Relaxed surfaces of Ta3O6N (Cm)

Miller indices refer to the conventional cell with roughly a = 20.8 Å, b = 3.9 Å, c = 11.9 Å, beta = 120.0°. A slab's termination, or an adsorbate's site, needn't be the most stable one. Unless it was free, the lattice is the bulk crystal's, which may come from another functional.

A (010) slab (12 N, 72 O and 36 Ta atoms), relaxed in r2SCAN with the first 60 atoms held:
120
Lattice="11.9241 0 0 1.5622 17.947 0 0 0 20.682" pbc="T T F"
O 6.643 1.459 9.377
O 1.157 3.203 9.377
O 10.275 3.687 9.377
O 4.509 5.198 9.377
Ta 12.003 5.208 9.377
O 1.75 5.993 9.377
O 10.933 6.697 9.377
Ta 3.374 7.13 9.377
N 8.068 7.317 9.377
O 5.034 8.123 9.377
Ta 10.021 8.546 9.377
O 2.345 8.644 9.377
Ta 6.741 8.974 9.377
O 11.581 9.531 9.377
N 8.646 9.982 9.377
Ta 1.463 10.412 9.377
O 6.148 10.845 9.377
O 3.295 11.275 9.377
Ta 8.185 11.861 9.377
O 12.523 12.206 9.377
Ta 4.784 12.36 9.377
O 9.828 12.736 9.377
N 6.716 13.495 9.377
Ta 11.505 13.723 9.377
O 3.84 14.084 9.377
O 13.096 14.87 9.377
Ta 2.847 15.644 9.377
O 10.356 15.638 9.377
O 4.541 17.091 9.377
O 1.718 17.634 9.377
Ta 11.922 0 11.305
O 4.838 0.558 11.305
N 1.902 1.009 11.305
Ta 6.644 1.439 11.305
O 11.329 1.872 11.305
O 8.476 2.301 11.305
Ta 1.442 2.888 11.305
O 5.78 3.232 11.305
Ta 9.965 3.386 11.305
O 3.085 3.762 11.305
N 11.897 4.522 11.305
Ta 4.762 4.75 11.305
O 9.021 5.111 11.305
O 6.353 5.897 11.305
O 3.612 6.664 11.305
Ta 8.028 6.67 11.305
O 9.722 8.118 11.305
O 6.899 8.66 11.305
O 1.462 10.432 11.305
O 7.9 12.176 11.305
O 5.094 12.66 11.305
Ta 6.822 14.182 11.305
O 11.252 14.172 11.305
O 8.493 14.967 11.305
O 5.752 15.671 11.305
Ta 10.117 16.104 11.305
N 2.887 16.291 11.305
O 11.777 17.096 11.305
Ta 4.84 17.52 11.305
O 9.089 17.617 11.305
O 11.86 16.983 7.049
N 1.837 0.961 7.128
O 2.955 3.826 7.129
O 11.332 1.88 7.214
O 9.075 5.153 7.219
O 6.34 5.8 7.158
O 8.498 15.029 7.182
O 5.723 15.671 7.17
O 8.426 2.397 7.288
O 5.648 3.141 7.318
O 9.172 17.683 7.342
O 4.842 0.469 7.354
N 11.871 4.385 7.433
Ta 1.349 2.929 7.515
Ta 9.989 3.519 7.535
Ta 4.729 4.884 7.54
O 3.666 6.518 7.532
Ta 8.047 6.91 7.541
O 9.622 7.993 7.499
O 6.937 8.49 7.494
O 7.885 12.353 7.503
O 5.205 12.823 7.507
Ta 6.78 13.949 7.543
O 11.179 14.303 7.536
Ta 10.134 15.955 7.534
N 2.913 16.35 7.472
Ta 4.832 17.368 7.525
Ta 1.622 17.818 7.501
Ta 6.659 1.45 7.608
O 1.465 10.434 7.621
O 6.646 1.46 13.061
Ta 11.961 4.976 13.139
O 4.436 5.329 13.146
Ta 3.391 6.981 13.148
Ta 1.478 10.424 13.075
Ta 4.808 12.492 13.147
Ta 11.473 13.857 13.142
Ta 2.866 15.884 13.141
O 1.141 3.38 13.179
O 10.386 3.85 13.175
N 8.094 7.376 13.21
Ta 10.013 8.394 13.157
Ta 6.803 8.844 13.181
Ta 8.092 11.902 13.167
N 6.69 13.358 13.249
O 10.41 15.491 13.15
O 4.441 16.966 13.183
O 1.756 17.464 13.188
O 2.428 8.709 13.34
O 11.585 9.442 13.328
O 3.245 11.37 13.394
O 12.391 12.115 13.364
O 1.755 6.056 13.5
O 10.904 6.697 13.512
O 6.151 10.854 13.468
O 3.894 14.126 13.463
O 13.083 14.774 13.524
O 5.117 8.01 13.633
N 8.58 9.934 13.554
O 9.698 12.799 13.553

A (010) slab (12 N, 72 O and 36 Ta atoms), relaxed in r2SCAN with the first 60 atoms held:
120
Lattice="11.9241 0 0 1.5622 17.947 0 0 0 20.682" pbc="T T F"
O 11.86 16.983 5.799
N 1.837 0.961 5.878
O 2.955 3.826 5.879
O 6.34 5.8 5.908
O 8.498 15.029 5.932
O 5.723 15.671 5.92
O 11.332 1.88 5.964
O 8.426 2.397 6.038
O 9.075 5.153 5.969
O 4.842 0.469 6.104
O 5.648 3.141 6.068
O 9.172 17.683 6.092
N 11.871 4.385 6.183
O 9.622 7.993 6.249
O 6.937 8.49 6.244
N 2.913 16.35 6.222
Ta 1.349 2.929 6.265
Ta 9.989 3.519 6.285
Ta 4.729 4.884 6.29
O 3.666 6.518 6.282
Ta 8.047 6.91 6.291
O 7.885 12.353 6.253
O 5.205 12.823 6.257
Ta 6.78 13.949 6.293
O 11.179 14.303 6.286
Ta 10.134 15.955 6.284
Ta 4.832 17.368 6.275
Ta 1.622 17.818 6.251
Ta 6.659 1.45 6.358
O 1.465 10.434 6.371
O 6.643 1.459 8.127
O 1.157 3.203 8.127
O 10.275 3.687 8.127
O 4.509 5.198 8.127
Ta 12.003 5.208 8.127
O 1.75 5.993 8.127
O 10.933 6.697 8.127
Ta 3.374 7.13 8.127
N 8.068 7.317 8.127
O 5.034 8.123 8.127
Ta 10.021 8.546 8.127
O 2.345 8.644 8.127
Ta 6.741 8.974 8.127
O 11.581 9.531 8.127
N 8.646 9.982 8.127
Ta 1.463 10.412 8.127
O 6.148 10.845 8.127
O 3.295 11.275 8.127
Ta 8.185 11.861 8.127
O 12.523 12.206 8.127
Ta 4.784 12.36 8.127
O 9.828 12.736 8.127
N 6.716 13.495 8.127
Ta 11.505 13.723 8.127
O 3.84 14.084 8.127
O 13.096 14.87 8.127
Ta 2.847 15.644 8.127
O 10.356 15.638 8.127
O 4.541 17.091 8.127
O 1.718 17.634 8.127
O 3.071 3.769 10.007
O 6.307 5.951 10.05
O 11.779 17.078 10.031
O 11.352 1.923 10.146
N 11.948 4.679 10.064
O 9.007 5.147 10.054
Ta 7.981 6.669 10.139
O 3.527 6.846 10.121
O 9.774 8.174 10.111
O 6.819 8.736 10.132
O 7.989 12.074 10.129
O 5.029 12.635 10.115
O 11.356 13.993 10.123
O 8.517 14.879 10.074
O 5.771 15.616 10.092
N 2.823 16.166 10.083
Ta 11.889 0.016 10.203
O 4.816 0.515 10.242
N 1.888 0.966 10.161
Ta 1.453 2.868 10.182
Ta 9.938 3.421 10.228
Ta 4.745 4.731 10.209
Ta 6.845 14.148 10.159
Ta 10.113 16.103 10.195
Ta 4.85 17.475 10.223
O 9.086 17.586 10.239
O 8.48 2.34 10.26
O 5.768 3.241 10.259
O 1.519 10.482 10.265
Ta 6.634 1.433 10.462
Ta 12.009 5.089 11.895
Ta 10.018 8.426 11.949
Ta 11.482 13.773 11.95
Ta 2.821 15.778 11.91
O 1.149 3.412 11.984
O 10.408 3.898 12
O 4.402 5.337 11.961
Ta 3.381 7.074 11.951
N 8.077 7.372 12.003
Ta 6.793 8.857 11.988
Ta 1.49 10.438 12.005
Ta 8.113 11.872 11.978
Ta 4.811 12.461 11.95
O 10.432 15.471 11.959
O 4.412 16.909 12.016
O 1.734 17.431 12.009
N 6.704 13.338 12.051
O 6.638 1.428 12.179
O 11.584 9.45 12.194
O 1.758 6.082 12.306
O 10.905 6.71 12.306
O 2.424 8.716 12.301
O 6.16 10.849 12.289
O 3.273 11.362 12.323
O 12.403 12.108 12.341
O 3.894 14.106 12.264
N 8.585 9.92 12.377
O 9.716 12.789 12.379
O 13.076 14.749 12.351
O 5.109 8.008 12.456

A (010) slab with H added as an adsorbate (1 H, 12 N, 72 O and 36 Ta atoms, net moment 1 μB), relaxed in r2SCAN with the first 60 atoms held:
121
Lattice="11.9241 0 0 1.5622 17.947 0 0 0 20.682" pbc="T T F"
O 11.86 16.983 5.799
N 1.837 0.961 5.878
O 2.955 3.826 5.879
O 6.34 5.8 5.908
O 8.498 15.029 5.932
O 5.723 15.671 5.92
O 11.332 1.88 5.964
O 8.426 2.397 6.038
O 9.075 5.153 5.969
O 4.842 0.469 6.104
O 5.648 3.141 6.068
O 9.172 17.683 6.092
N 11.871 4.385 6.183
O 9.622 7.993 6.249
O 6.937 8.49 6.244
N 2.913 16.35 6.222
Ta 1.349 2.929 6.265
Ta 9.989 3.519 6.285
Ta 4.729 4.884 6.29
O 3.666 6.518 6.282
Ta 8.047 6.91 6.291
O 7.885 12.353 6.253
O 5.205 12.823 6.257
Ta 6.78 13.949 6.293
O 11.179 14.303 6.286
Ta 10.134 15.955 6.284
Ta 4.832 17.368 6.275
Ta 1.622 17.818 6.251
Ta 6.659 1.45 6.358
O 1.465 10.434 6.371
O 6.643 1.459 8.127
O 1.157 3.203 8.127
O 10.275 3.687 8.127
O 4.509 5.198 8.127
Ta 12.003 5.208 8.127
O 1.75 5.993 8.127
O 10.933 6.697 8.127
Ta 3.374 7.13 8.127
N 8.068 7.317 8.127
O 5.034 8.123 8.127
Ta 10.021 8.546 8.127
O 2.345 8.644 8.127
Ta 6.741 8.974 8.127
O 11.581 9.531 8.127
N 8.646 9.982 8.127
Ta 1.463 10.412 8.127
O 6.148 10.845 8.127
O 3.295 11.275 8.127
Ta 8.185 11.861 8.127
O 12.523 12.206 8.127
Ta 4.784 12.36 8.127
O 9.828 12.736 8.127
N 6.716 13.495 8.127
Ta 11.505 13.723 8.127
O 3.84 14.084 8.127
O 13.096 14.87 8.127
Ta 2.847 15.644 8.127
O 10.356 15.638 8.127
O 4.541 17.091 8.127
O 1.718 17.634 8.127
O 3.086 3.786 10.016
O 8.514 14.91 10.045
O 11.795 17.083 10.031
N 1.889 0.979 10.141
N 11.96 4.666 10.063
O 8.988 5.179 10.09
O 6.303 5.981 10.075
O 3.517 6.854 10.123
O 9.753 8.153 10.104
O 6.834 8.774 10.138
O 7.933 12.119 10.141
O 5.072 12.655 10.124
O 11.359 14.006 10.121
Ta 6.85 14.191 10.077
O 5.789 15.652 10.055
N 2.839 16.168 10.081
Ta 11.896 0.059 10.197
O 4.821 0.542 10.223
O 11.346 1.93 10.163
Ta 1.472 2.896 10.176
Ta 9.921 3.478 10.229
Ta 4.777 4.768 10.212
Ta 7.982 6.748 10.166
Ta 10.135 16.131 10.187
Ta 4.851 17.513 10.204
O 9.097 17.605 10.227
O 8.483 2.362 10.259
O 5.781 3.262 10.263
O 1.352 10.393 10.269
Ta 6.647 1.46 10.456
Ta 12.028 5.076 11.898
Ta 4.719 12.436 11.945
Ta 11.503 13.797 11.949
Ta 2.836 15.812 11.904
O 1.179 3.413 11.987
O 10.425 3.918 12.013
O 4.407 5.372 11.974
Ta 3.378 7.082 11.952
Ta 9.982 8.362 11.97
Ta 6.786 8.88 12.009
Ta 1.35 10.364 12.013
Ta 8.157 11.85 11.977
O 10.419 15.486 11.952
O 4.441 16.926 12.001
O 1.756 17.458 12.006
N 8.111 7.438 12.09
N 6.716 13.483 12.103
O 6.636 1.421 12.173
O 3.223 11.389 12.24
O 1.766 6.099 12.322
O 10.945 6.708 12.271
O 2.425 8.743 12.311
O 11.568 9.458 12.343
N 8.6 9.991 12.344
O 6.167 10.988 12.295
O 12.388 12.132 12.329
O 3.913 14.129 12.304
O 13.084 14.777 12.344
O 9.705 12.823 12.4
O 5.101 8.058 12.458
H 6.842 14.284 12.72

A (010) slab with H added as an adsorbate (1 H, 12 N, 72 O and 36 Ta atoms, net moment 1 μB), relaxed in r2SCAN with the first 60 atoms held:
121
Lattice="11.9241 0 0 1.5622 17.947 0 0 0 20.682" pbc="T T F"
O 11.86 16.983 5.799
N 1.837 0.961 5.878
O 2.955 3.826 5.879
O 6.34 5.8 5.908
O 8.498 15.029 5.932
O 5.723 15.671 5.92
O 11.332 1.88 5.964
O 8.426 2.397 6.038
O 9.075 5.153 5.969
O 4.842 0.469 6.104
O 5.648 3.141 6.068
O 9.172 17.683 6.092
N 11.871 4.385 6.183
O 9.622 7.993 6.249
O 6.937 8.49 6.244
N 2.913 16.35 6.222
Ta 1.349 2.929 6.265
Ta 9.989 3.519 6.285
Ta 4.729 4.884 6.29
O 3.666 6.518 6.282
Ta 8.047 6.91 6.291
O 7.885 12.353 6.253
O 5.205 12.823 6.257
Ta 6.78 13.949 6.293
O 11.179 14.303 6.286
Ta 10.134 15.955 6.284
Ta 4.832 17.368 6.275
Ta 1.622 17.818 6.251
Ta 6.659 1.45 6.358
O 1.465 10.434 6.371
O 6.643 1.459 8.127
O 1.157 3.203 8.127
O 10.275 3.687 8.127
O 4.509 5.198 8.127
Ta 12.003 5.208 8.127
O 1.75 5.993 8.127
O 10.933 6.697 8.127
Ta 3.374 7.13 8.127
N 8.068 7.317 8.127
O 5.034 8.123 8.127
Ta 10.021 8.546 8.127
O 2.345 8.644 8.127
Ta 6.741 8.974 8.127
O 11.581 9.531 8.127
N 8.646 9.982 8.127
Ta 1.463 10.412 8.127
O 6.148 10.845 8.127
O 3.295 11.275 8.127
Ta 8.185 11.861 8.127
O 12.523 12.206 8.127
Ta 4.784 12.36 8.127
O 9.828 12.736 8.127
N 6.716 13.495 8.127
Ta 11.505 13.723 8.127
O 3.84 14.084 8.127
O 13.096 14.87 8.127
Ta 2.847 15.644 8.127
O 10.356 15.638 8.127
O 4.541 17.091 8.127
O 1.718 17.634 8.127
O 3.062 3.752 10.006
O 6.317 5.91 10.048
N 11.928 4.689 10.066
O 8.987 5.134 10.064
Ta 7.976 6.666 10.14
O 3.539 6.819 10.116
O 9.782 8.17 10.11
O 6.815 8.724 10.131
O 8 12.074 10.128
O 5.03 12.629 10.116
O 11.341 14.016 10.12
O 8.503 14.909 10.108
O 5.785 15.614 10.078
N 2.845 16.159 10.084
O 11.783 17.093 10.058
Ta 11.905 0.006 10.214
O 4.852 0.493 10.154
N 1.919 0.972 10.166
Ta 6.666 1.407 10.224
O 11.334 1.902 10.151
O 8.456 2.348 10.172
Ta 1.438 2.852 10.186
O 5.752 3.196 10.223
Ta 9.953 3.429 10.22
Ta 4.736 4.716 10.199
Ta 6.846 14.132 10.166
Ta 10.134 16.076 10.212
Ta 4.86 17.455 10.215
O 9.111 17.615 10.234
O 1.526 10.487 10.263
Ta 12.003 5.094 11.898
Ta 3.387 7.059 11.948
Ta 10.018 8.427 11.949
Ta 11.489 13.76 11.949
Ta 2.839 15.764 11.912
O 1.137 3.405 11.985
O 10.401 3.889 11.999
O 4.408 5.303 11.958
N 8.079 7.361 12.007
Ta 6.794 8.846 11.991
Ta 1.498 10.43 12.003
Ta 8.115 11.866 11.98
Ta 4.815 12.447 11.955
O 10.448 15.469 11.978
O 4.437 16.902 12.011
O 1.758 17.418 12.023
O 6.628 1.456 12.11
N 6.706 13.319 12.066
O 11.594 9.442 12.202
O 1.764 6.068 12.311
O 10.904 6.705 12.318
O 2.433 8.698 12.274
O 6.156 10.829 12.282
O 3.268 11.347 12.343
O 12.404 12.101 12.334
O 3.905 14.095 12.277
O 13.092 14.731 12.332
N 8.586 9.908 12.382
O 9.724 12.781 12.376
O 5.111 7.981 12.464
H 6.287 2.107 12.724

A (010) slab with H added as an adsorbate (1 H, 12 N, 72 O and 36 Ta atoms, net moment 1 μB), relaxed in r2SCAN with the first 60 atoms held:
121
Lattice="11.9241 0 0 1.5622 17.947 0 0 0 20.682" pbc="T T F"
O 11.86 16.983 5.799
N 1.837 0.961 5.878
O 2.955 3.826 5.879
O 6.34 5.8 5.908
O 8.498 15.029 5.932
O 5.723 15.671 5.92
O 11.332 1.88 5.964
O 8.426 2.397 6.038
O 9.075 5.153 5.969
O 4.842 0.469 6.104
O 5.648 3.141 6.068
O 9.172 17.683 6.092
N 11.871 4.385 6.183
O 9.622 7.993 6.249
O 6.937 8.49 6.244
N 2.913 16.35 6.222
Ta 1.349 2.929 6.265
Ta 9.989 3.519 6.285
Ta 4.729 4.884 6.29
O 3.666 6.518 6.282
Ta 8.047 6.91 6.291
O 7.885 12.353 6.253
O 5.205 12.823 6.257
Ta 6.78 13.949 6.293
O 11.179 14.303 6.286
Ta 10.134 15.955 6.284
Ta 4.832 17.368 6.275
Ta 1.622 17.818 6.251
Ta 6.659 1.45 6.358
O 1.465 10.434 6.371
O 6.643 1.459 8.127
O 1.157 3.203 8.127
O 10.275 3.687 8.127
O 4.509 5.198 8.127
Ta 12.003 5.208 8.127
O 1.75 5.993 8.127
O 10.933 6.697 8.127
Ta 3.374 7.13 8.127
N 8.068 7.317 8.127
O 5.034 8.123 8.127
Ta 10.021 8.546 8.127
O 2.345 8.644 8.127
Ta 6.741 8.974 8.127
O 11.581 9.531 8.127
N 8.646 9.982 8.127
Ta 1.463 10.412 8.127
O 6.148 10.845 8.127
O 3.295 11.275 8.127
Ta 8.185 11.861 8.127
O 12.523 12.206 8.127
Ta 4.784 12.36 8.127
O 9.828 12.736 8.127
N 6.716 13.495 8.127
Ta 11.505 13.723 8.127
O 3.84 14.084 8.127
O 13.096 14.87 8.127
Ta 2.847 15.644 8.127
O 10.356 15.638 8.127
O 4.541 17.091 8.127
O 1.718 17.634 8.127
O 3.092 3.768 10.012
O 11.772 17.089 10.02
N 1.885 0.966 10.126
Ta 1.482 2.861 10.146
N 11.968 4.66 10.067
O 8.986 5.191 10.105
O 6.3 5.996 10.1
O 3.504 6.846 10.126
O 9.793 8.15 10.114
O 8.007 12.06 10.143
O 5.025 12.662 10.11
O 11.351 14.006 10.122
Ta 6.826 14.182 10.128
O 8.505 14.889 10.056
O 5.765 15.648 10.065
N 2.821 16.169 10.082
Ta 11.87 0.049 10.193
O 4.813 0.543 10.238
O 11.346 1.934 10.152
O 8.479 2.362 10.245
Ta 9.907 3.482 10.216
Ta 4.776 4.763 10.208
Ta 7.975 6.772 10.183
O 6.853 8.798 10.155
Ta 10.109 16.12 10.187
Ta 4.852 17.495 10.215
O 9.077 17.6 10.226
O 5.79 3.267 10.251
O 1.366 10.394 10.277
Ta 6.638 1.452 10.455
Ta 12.055 4.99 11.901
Ta 4.744 12.463 11.937
O 10.421 15.5 11.948
Ta 2.816 15.811 11.905
O 1.195 3.37 11.986
O 10.425 3.901 12.014
O 4.4 5.357 11.971
Ta 3.352 7.059 11.957
Ta 10.064 8.268 11.976
Ta 6.726 8.882 12.033
Ta 1.379 10.388 12.019
Ta 8.062 12.014 11.985
N 6.697 13.412 12.041
Ta 11.486 13.801 11.951
O 4.413 16.936 12.007
O 1.731 17.463 12.001
N 8.15 7.491 12.101
O 6.644 1.441 12.173
O 6.141 10.903 12.243
O 1.765 6.073 12.338
O 10.969 6.669 12.318
O 2.431 8.727 12.31
O 3.235 11.385 12.254
O 12.383 12.131 12.325
O 3.88 14.128 12.273
O 11.572 9.458 12.36
O 9.692 12.858 12.415
O 13.066 14.781 12.359
O 5.11 8.016 12.492
N 8.539 10.009 12.631
H 8.81 10.082 13.615

A (010) slab with H added as an adsorbate (1 H, 12 N, 72 O and 36 Ta atoms, net moment 1 μB), relaxed in r2SCAN with the first 60 atoms held:
121
Lattice="11.9241 0 0 1.5622 17.947 0 0 0 20.682" pbc="T T F"
O 11.86 16.983 5.799
N 1.837 0.961 5.878
O 2.955 3.826 5.879
O 6.34 5.8 5.908
O 8.498 15.029 5.932
O 5.723 15.671 5.92
O 11.332 1.88 5.964
O 8.426 2.397 6.038
O 9.075 5.153 5.969
O 4.842 0.469 6.104
O 5.648 3.141 6.068
O 9.172 17.683 6.092
N 11.871 4.385 6.183
O 9.622 7.993 6.249
O 6.937 8.49 6.244
N 2.913 16.35 6.222
Ta 1.349 2.929 6.265
Ta 9.989 3.519 6.285
Ta 4.729 4.884 6.29
O 3.666 6.518 6.282
Ta 8.047 6.91 6.291
O 7.885 12.353 6.253
O 5.205 12.823 6.257
Ta 6.78 13.949 6.293
O 11.179 14.303 6.286
Ta 10.134 15.955 6.284
Ta 4.832 17.368 6.275
Ta 1.622 17.818 6.251
Ta 6.659 1.45 6.358
O 1.465 10.434 6.371
O 6.643 1.459 8.127
O 1.157 3.203 8.127
O 10.275 3.687 8.127
O 4.509 5.198 8.127
Ta 12.003 5.208 8.127
O 1.75 5.993 8.127
O 10.933 6.697 8.127
Ta 3.374 7.13 8.127
N 8.068 7.317 8.127
O 5.034 8.123 8.127
Ta 10.021 8.546 8.127
O 2.345 8.644 8.127
Ta 6.741 8.974 8.127
O 11.581 9.531 8.127
N 8.646 9.982 8.127
Ta 1.463 10.412 8.127
O 6.148 10.845 8.127
O 3.295 11.275 8.127
Ta 8.185 11.861 8.127
O 12.523 12.206 8.127
Ta 4.784 12.36 8.127
O 9.828 12.736 8.127
N 6.716 13.495 8.127
Ta 11.505 13.723 8.127
O 3.84 14.084 8.127
O 13.096 14.87 8.127
Ta 2.847 15.644 8.127
O 10.356 15.638 8.127
O 4.541 17.091 8.127
O 1.718 17.634 8.127
O 3.075 3.748 10.009
O 11.343 1.909 10.137
N 11.943 4.67 10.061
O 9.013 5.141 10.053
O 6.313 5.926 10.058
Ta 7.983 6.663 10.143
O 3.545 6.815 10.125
O 9.786 8.179 10.112
O 6.835 8.711 10.13
O 7.991 12.084 10.141
O 5.073 12.642 10.11
O 11.299 14.044 10.134
O 5.778 15.609 10.127
Ta 10.019 16.092 10.071
N 2.794 16.151 10.089
O 11.736 17.069 10.071
O 9.038 17.585 10.055
O 4.795 0.51 10.247
N 1.875 0.94 10.18
O 8.474 2.333 10.24
Ta 1.449 2.837 10.184
Ta 9.937 3.416 10.224
Ta 4.741 4.715 10.197
Ta 6.798 14.079 10.219
O 8.53 14.866 10.177
Ta 4.845 17.441 10.231
Ta 13.417 17.94 10.204
O 5.767 3.224 10.271
O 1.648 10.309 10.26
Ta 6.623 1.432 10.423
Ta 12.008 5.077 11.891
Ta 11.513 13.651 11.939
Ta 2.794 15.759 11.919
O 1.144 3.385 11.979
O 10.408 3.88 11.998
O 4.42 5.291 11.971
Ta 3.419 7.007 11.96
N 8.103 7.353 12.003
Ta 10.032 8.428 11.95
Ta 6.812 8.846 11.988
Ta 1.578 10.325 11.999
Ta 8.113 11.872 12.003
Ta 4.812 12.453 11.966
O 10.441 15.604 12.04
O 4.365 16.877 12.037
O 1.678 17.404 12.018
O 6.705 1.309 12.138
N 6.686 13.292 12.141
O 11.619 9.436 12.213
O 6.172 10.805 12.247
O 12.439 12.068 12.157
O 3.825 14.077 12.236
O 1.779 6.042 12.298
O 10.925 6.696 12.299
O 5.136 7.966 12.45
O 2.458 8.646 12.38
N 8.611 9.904 12.387
O 3.261 11.319 12.38
O 9.746 12.83 12.408
O 12.992 14.746 12.433
H 11.006 16.266 12.461

A (010) slab with H added as an adsorbate (1 H, 12 N, 72 O and 36 Ta atoms, net moment 1 μB), relaxed in HSE06+D4 with the first 60 atoms held:
121
Lattice="11.9241 0 0 1.5622 17.947 0 0 0 20.682" pbc="T T F"
O 11.86 16.983 5.799
N 1.837 0.961 5.878
O 2.955 3.826 5.879
O 6.34 5.8 5.908
O 8.498 15.029 5.932
O 5.723 15.671 5.92
O 11.332 1.88 5.964
O 8.426 2.397 6.038
O 9.075 5.153 5.969
O 4.842 0.469 6.104
O 5.648 3.141 6.068
O 9.172 17.683 6.092
N 11.871 4.385 6.183
O 9.622 7.993 6.249
O 6.937 8.49 6.244
N 2.913 16.35 6.222
Ta 1.349 2.929 6.265
Ta 9.989 3.519 6.285
Ta 4.729 4.884 6.29
O 3.666 6.518 6.282
Ta 8.047 6.91 6.291
O 7.885 12.353 6.253
O 5.205 12.823 6.257
Ta 6.78 13.949 6.293
O 11.179 14.303 6.286
Ta 10.134 15.955 6.284
Ta 4.832 17.368 6.275
Ta 1.622 17.818 6.251
Ta 6.659 1.45 6.358
O 1.465 10.434 6.371
O 6.643 1.459 8.127
O 1.157 3.203 8.127
O 10.275 3.687 8.127
O 4.509 5.198 8.127
Ta 12.003 5.208 8.127
O 1.75 5.993 8.127
O 10.933 6.697 8.127
Ta 3.374 7.13 8.127
N 8.068 7.317 8.127
O 5.034 8.123 8.127
Ta 10.021 8.546 8.127
O 2.345 8.644 8.127
Ta 6.741 8.974 8.127
O 11.581 9.531 8.127
N 8.646 9.982 8.127
Ta 1.463 10.412 8.127
O 6.148 10.845 8.127
O 3.295 11.275 8.127
Ta 8.185 11.861 8.127
O 12.523 12.206 8.127
Ta 4.784 12.36 8.127
O 9.828 12.736 8.127
N 6.716 13.495 8.127
Ta 11.505 13.723 8.127
O 3.84 14.084 8.127
O 13.096 14.87 8.127
Ta 2.847 15.644 8.127
O 10.356 15.638 8.127
O 4.541 17.091 8.127
O 1.718 17.634 8.127
O 3.12 3.779 9.993
N 11.984 4.639 10.041
O 6.339 5.971 10.009
O 8.521 14.936 10.026
O 5.798 15.662 10.033
O 11.811 17.088 10.025
N 1.896 0.979 10.129
O 9.021 5.139 10.068
Ta 8.04 6.695 10.138
O 3.535 6.854 10.108
O 9.667 8.086 10.064
O 6.8 8.771 10.121
O 7.934 12.147 10.125
O 5.078 12.659 10.114
O 11.364 14.012 10.108
Ta 6.867 14.215 10.057
N 2.853 16.18 10.066
Ta 11.921 0.054 10.185
O 4.829 0.541 10.206
O 11.367 1.923 10.151
Ta 1.503 2.91 10.168
Ta 9.962 3.439 10.228
Ta 4.808 4.768 10.192
Ta 10.154 16.143 10.176
Ta 4.86 17.521 10.189
O 9.121 17.612 10.214
O 8.51 2.353 10.268
O 5.806 3.264 10.25
O 1.367 10.397 10.269
Ta 6.658 1.459 10.443
Ta 12.045 5.11 11.862
O 4.45 5.385 11.937
Ta 3.406 7.091 11.931
Ta 4.75 12.451 11.929
Ta 11.52 13.8 11.928
O 10.435 15.479 11.931
Ta 2.855 15.813 11.885
O 1.213 3.434 11.956
O 10.464 3.928 11.993
N 8.054 7.404 12.009
Ta 10.069 8.462 11.954
Ta 6.826 8.842 11.967
Ta 1.408 10.388 12.004
Ta 8.164 11.858 11.952
O 4.45 16.92 11.979
O 1.775 17.444 11.989
O 11.009 6.732 12.129
N 6.732 13.506 12.066
O 6.635 1.414 12.154
O 3.256 11.406 12.229
O 1.808 6.104 12.296
O 2.464 8.754 12.272
N 8.605 9.988 12.264
O 6.192 11.03 12.297
O 12.412 12.147 12.297
O 3.932 14.133 12.287
O 13.102 14.773 12.306
O 5.121 8.065 12.433
O 11.637 9.494 12.405
O 9.714 12.812 12.373
H 6.858 14.297 12.692
